Relaxed crystal structures

NiV2O6 (Pbcn), relaxed in HSE06:
{"group": "Pbcn", "cell": {"a": 13.37, "b": 5.535, "c": 4.775}, "sites": [["Ni", "4c", 0, 0.1641, 0.25], ["V", "8d", 0.162, 0.3172, 0.7433], ["O", "8d", 0.0835, 0.1274, 0.8986], ["O", "8d", 0.0977, 0.3946, 0.4423], ["O", "8d", 0.2468, 0.365, 0.0938]]}

In3VO6 (R-3), relaxed in HSE06:
{"group": "R-3", "cell": {"a": 8.966, "c": 10.616}, "sites": [["In", "18f", 0.0419, 0.267, 0.2076], ["V", "3a", 0, 0, 0], ["V", "3b", 0, 0, 0.5], ["O", "18f", 0.0251, 0.2066, 0.4028], ["O", "18f", 0.0261, 0.1855, 0.8806]]}

In3VO6 (R-3), relaxed in r2SCANh:
{"group": "R-3", "cell": {"a": 8.963, "c": 10.578}, "sites": [["In", "18f", 0.0419, 0.267, 0.2071], ["V", "3a", 0, 0, 0], ["V", "3b", 0, 0, 0.5], ["O", "18f", 0.0241, 0.2062, 0.4025], ["O", "18f", 0.0261, 0.1856, 0.8806]]}

Cr2Ta2O11 (R-3m), relaxed in HSE06:
{"group": "R-3m", "cell": {"a": 5.513, "c": 27.456}, "sites": [["Cr", "6c", 0, 0, 0.3969], ["Ta", "6c", 0, 0, 0.1293], ["O", "6c", 0, 0, 0.3408], ["O", "9d", 0.5, 0, 0.5], ["O", "18h", 0.1637, 0.8363, 0.5832]]}

Zn3Cr3O8 (R-3m), relaxed in HSE06:
{"group": "R-3m", "cell": {"a": 5.893, "c": 14.487}, "sites": [["Zn", "3a", 0, 0, 0], ["Zn", "6c", 0, 0, 0.3781], ["Cr", "9d", 0.5, 0, 0.5], ["O", "6c", 0, 0, 0.2394], ["O", "18h", 0.1539, 0.8461, 0.0944]]}

Tl3MnO6 (R-3), relaxed in HSE06:
{"group": "R-3", "cell": {"a": 9.186, "c": 11.156}, "sites": [["Tl", "18f", 0.0403, 0.2641, 0.2119], ["Mn", "3a", 0, 0, 0], ["Mn", "3b", 0, 0, 0.5], ["O", "18f", 0.0199, 0.1884, 0.879], ["O", "18f", 0.0355, 0.1901, 0.406]]}

Tl3FeO6 (R-3), relaxed in HSE06:
{"group": "R-3", "cell": {"a": 9.207, "c": 10.979}, "sites": [["Tl", "18f", 0.0408, 0.2664, 0.2097], ["Fe", "3a", 0, 0, 0], ["Fe", "3b", 0, 0, 0.5], ["O", "18f", 0.0255, 0.1833, 0.885], ["O", "18f", 0.0267, 0.202, 0.4045]]}
